Relaxed structures: BiAl0.75Lu0.25O3/KNb0.25Sb0.75O3 on KNb0.25Sb0.75O3(001)

Each layer is strained to the substrate's lattice, and an alloy is one ordered cell. In a superlattice, the layers' middles were held while the interfaces relaxed.

Bulk BiAl0.75Lu0.25O3, strained in its (001) plane, started from a⁻a⁻c⁺ tilts (BiAl0.75Lu0.25O3), relaxed in r2SCAN:
{"group": "P-1", "cell": {"a": 5.618, "b": 5.618, "c": 7.685, "alpha": 90.36, "beta": 90.57, "gamma": 90.0}, "sites": [["Al", "1a", 0, 0, 0], ["Al", "1b", 0, 0, 0.5], ["Al", "1e", 0.5, 0.5, 0], ["Bi", "2i", 0.0148, 0.4305, 0.7442], ["Bi", "2i", 0.4671, 0.019, 0.229], ["Lu", "1h", 0.5, 0.5, 0.5], ["O", "2i", 0.0721, 0.0287, 0.7573], ["O", "2i", 0.1688, 0.2916, 0.4762], ["O", "2i", 0.2354, 0.2566, 0.0472], ["O", "2i", 0.2763, 0.8164, 0.4477], ["O", "2i", 0.2772, 0.7778, 0.0414], ["O", "2i", 0.4156, 0.4998, 0.7717]]}

Bulk BiAl0.75Lu0.25O3, strained in its (001) plane, started from a⁻a⁻c⁻ tilts (BiAl0.75Lu0.25O3), relaxed in r2SCAN:
{"group": "P-1", "cell": {"a": 5.618, "b": 5.618, "c": 7.738, "alpha": 90.17, "beta": 91.65, "gamma": 90.0}, "sites": [["Al", "1a", 0, 0, 0], ["Al", "1b", 0, 0, 0.5], ["Al", "1e", 0.5, 0.5, 0], ["Bi", "2i", 0.0304, 0.5146, 0.78], ["Bi", "2i", 0.4305, 0.0094, 0.7387], ["Lu", "1h", 0.5, 0.5, 0.5], ["O", "2i", 0.029, 0.0654, 0.7557], ["O", "2i", 0.1931, 0.7305, 0.5534], ["O", "2i", 0.2203, 0.2734, 0.0351], ["O", "2i", 0.2529, 0.7523, 0.9615], ["O", "2i", 0.2893, 0.1712, 0.4817], ["O", "2i", 0.467, 0.4248, 0.7719]]}

A superlattice of the two layers (8 Al, 11 Bi, 13 K, 3 Lu, 3 Nb, 72 O and 10 Sb atoms), relaxed in r2SCAN:
120
Lattice="5.618 0 0 0 5.618 0 0.2101 0.1335 46.9236" pbc="T T T"
O 1.555 1.36 0.001
O 4.196 4.318 -0.004
O 4.312 1.438 0.15
Bi 2.529 5.503 1.531
O 0.309 0.076 1.835
O 2.771 3.023 1.789
Bi 5.448 2.332 2.066
O 4.185 1.158 3.455
O 4.702 3.976 3.769
Lu 2.788 2.841 3.888
Al 5.608 5.608 3.87
O 1.061 1.57 3.992
O 1.583 4.612 4.192
Bi 5.528 3.234 5.738
O 5.308 5.487 5.832
Bi 2.6 0.15 5.902
O 3.331 2.862 5.946
O 1.395 1.488 7.321
O 1.63 4.416 7.366
Al 0.076 0.049 7.684
Al 2.885 2.858 7.684
O 4.14 1.299 8.002
O 4.376 4.227 8.047
O 2.429 2.868 9.439
Bi 3.088 5.571 9.444
O 0.5 0.222 9.549
Bi 0.179 2.479 9.65
O 4.176 1.102 11.125
O 4.782 4.052 11.344
Al 0.115 0.073 11.527
Lu 2.924 2.882 11.527
O 1.065 1.712 11.709
O 1.671 4.662 11.929
Bi 5.668 3.284 13.403
O 5.347 5.542 13.504
Bi 2.759 0.192 13.609
O 3.419 2.896 13.614
O 1.448 1.559 14.985
O 1.706 4.465 15.045
Al 0.157 0.104 15.337
Al 2.994 2.903 15.353
O 4.21 1.327 15.647
O 4.451 4.27 15.709
O 2.548 2.864 17.091
Bi 3.237 5.603 17.135
O 0.559 0.289 17.175
Bi 0.353 2.531 17.261
O 4.303 1.155 18.791
O 4.759 4.2 19.031
Al 0.228 0.126 19.116
Lu 3.115 2.89 19.152
O 1.161 1.762 19.266
O 1.619 4.531 19.397
Bi 0.507 3.343 20.857
O 0.1 0.069 21.182
K 3.026 0.193 21.166
O 2.847 2.92 21.272
Nb 0.139 0.203 23.136
O 1.519 4.321 23.108
O 1.564 1.533 23.183
O 4.373 1.566 23.176
Sb 2.975 2.969 23.21
O 4.35 4.368 23.173
O 0.173 0.134 25.147
K 2.97 0.141 25.157
K 0.165 2.97 25.152
O 2.958 2.957 25.158
Sb 0.179 0.14 27.106
O 1.585 1.548 27.117
O 4.388 1.547 27.104
Sb 2.987 2.949 27.128
O 1.587 4.352 27.123
O 4.388 4.35 27.114
O 0.191 0.139 29.074
K 3.004 0.137 29.079
K 0.193 2.946 29.079
O 3.006 2.943 29.084
Nb 0.21 0.134 31.052
O 1.616 1.539 31.051
O 4.423 1.539 31.052
Sb 3.019 2.943 31.052
O 1.616 4.346 31.051
O 4.423 4.346 31.052
O 0.211 0.133 33.041
K 3.019 0.134 33.043
K 0.21 2.943 33.043
O 3.018 2.943 33.04
Sb 0.21 0.134 35.02
O 1.615 1.54 35.02
O 4.422 1.538 35.019
Sb 3.019 2.943 35.02
O 1.617 4.347 35.02
O 4.424 4.345 35.019
O 0.209 0.134 36.999
K 3.019 0.133 36.996
K 0.21 2.942 36.996
O 3.02 2.942 36.999
Nb 0.22 0.135 38.99
O 1.623 1.542 38.976
O 4.43 1.543 38.985
Sb 3.027 2.946 38.965
O 1.623 4.349 38.969
O 4.43 4.349 38.978
O 3.014 2.964 40.934
O 0.239 0.128 40.972
K 3.032 0.139 40.952
K 0.226 2.949 40.954
O 1.639 1.555 42.923
O 4.44 1.551 42.877
Sb 3.045 2.949 42.88
O 4.444 4.346 42.912
Sb 0.227 0.143 42.967
O 1.642 4.348 42.96
K 3.036 0.148 44.834
O 5.808 0.184 44.912
K 0.258 2.941 44.903
O 3.106 2.909 44.857
Al 5.792 5.684 46.736
Sb 3.077 2.969 46.771
O 1.683 4.443 46.841
